Relaxed surfaces of NiIrO4 (Cmmm)

Miller indices refer to the conventional cell with roughly a = 6.4 Å, b = 6.5 Å, c = 3.1 Å. A slab's termination, or an adsorbate's site, needn't be the most stable one. Unless it was free, the lattice is the bulk crystal's, which may come from another functional.

A (100) slab with S added as an adsorbate (Ir8Ni8O32S, net moment 2.1 μB), relaxed in RPBE with the first 24 atoms held:
49
Lattice="6.1987 0 0 0 6.6006 0 0 0 27.5363" pbc="T T F"
O 1.55 0 5.893
O 4.649 0 5.893
Ir 1.55 0 7.654
Ir 4.649 0 7.654
O 0 1.314 7.696
O 3.099 1.314 7.696
O 0 5.287 7.696
O 3.099 5.287 7.696
Ni 0 3.3 8.05
Ni 3.099 3.3 8.05
O 1.55 3.3 9.11
O 4.649 3.3 9.11
O 1.55 0 9.562
O 4.649 0 9.562
Ni 0 0 10.861
Ni 3.099 0 10.861
O 0 2.043 10.983
O 3.099 2.043 10.983
Ir 1.55 3.3 11.028
Ir 4.649 3.3 11.028
O 0 4.558 10.983
O 3.099 4.558 10.983
O 1.55 0 12.139
O 4.649 0 12.139
O 1.55 3.266 12.895
O 4.649 3.266 12.898
O 3.107 5.325 13.982
O 6.191 5.325 13.982
Ir 1.55 6.582 14.025
Ir 4.649 6.572 14.038
O 3.101 1.229 14.107
O 6.197 1.229 14.107
Ni 3.113 3.304 14.145
Ni 6.186 3.304 14.145
O 1.55 3.422 15.363
O 4.649 3.374 15.421
O 1.55 6.351 15.902
O 4.649 6.386 15.975
O 3.114 1.872 16.93
O 6.184 1.872 16.93
Ni 0.034 6.531 17.128
Ni 3.066 6.531 17.128
Ir 1.55 3.097 17.218
Ir 4.649 3.156 17.32
O 0.022 4.414 17.507
O 3.078 4.414 17.507
S 1.55 0.411 18.796
O 1.55 1.986 18.993
O 4.649 2.7 19.025

A (100) slab with S added as an adsorbate (Ir8Ni8O32S, net moment 1.8 μB), relaxed in RPBE with the first 24 atoms held:
49
Lattice="6.1987 0 0 0 6.6006 0 0 0 27.5363" pbc="T T F"
O 1.55 0 5.893
O 4.649 0 5.893
Ir 1.55 0 7.654
Ir 4.649 0 7.654
O 0 1.314 7.696
O 3.099 1.314 7.696
O 0 5.287 7.696
O 3.099 5.287 7.696
Ni 0 3.3 8.05
Ni 3.099 3.3 8.05
O 1.55 3.3 9.11
O 4.649 3.3 9.11
O 1.55 0 9.562
O 4.649 0 9.562
Ni 0 0 10.861
Ni 3.099 0 10.861
O 0 2.043 10.983
O 3.099 2.043 10.983
Ir 1.55 3.3 11.028
Ir 4.649 3.3 11.028
O 0 4.558 10.983
O 3.099 4.558 10.983
O 1.55 0 12.139
O 4.649 0 12.139
O 1.552 3.298 12.907
O 4.647 3.298 12.907
O 3.099 5.342 14.05
Ir 1.551 6.599 14.013
Ir 4.648 6.599 14.013
O 0 1.256 14.07
O 3.099 1.255 14.052
O 0 5.341 14.065
Ni 0 3.301 14.16
Ni 3.099 3.302 14.155
O 1.585 3.293 15.421
O 4.614 3.293 15.421
O 1.566 6.593 15.938
O 4.632 6.593 15.938
Ni 0 6.592 16.961
Ni 3.099 6.583 17.014
Ir 1.546 3.283 17.304
Ir 4.653 3.283 17.304
O 0 1.972 17.356
O 0 4.614 17.358
O 3.099 1.978 17.479
O 3.099 4.585 17.469
O 1.321 3.363 19.382
O 4.878 3.363 19.382
S 0 3.677 20.131
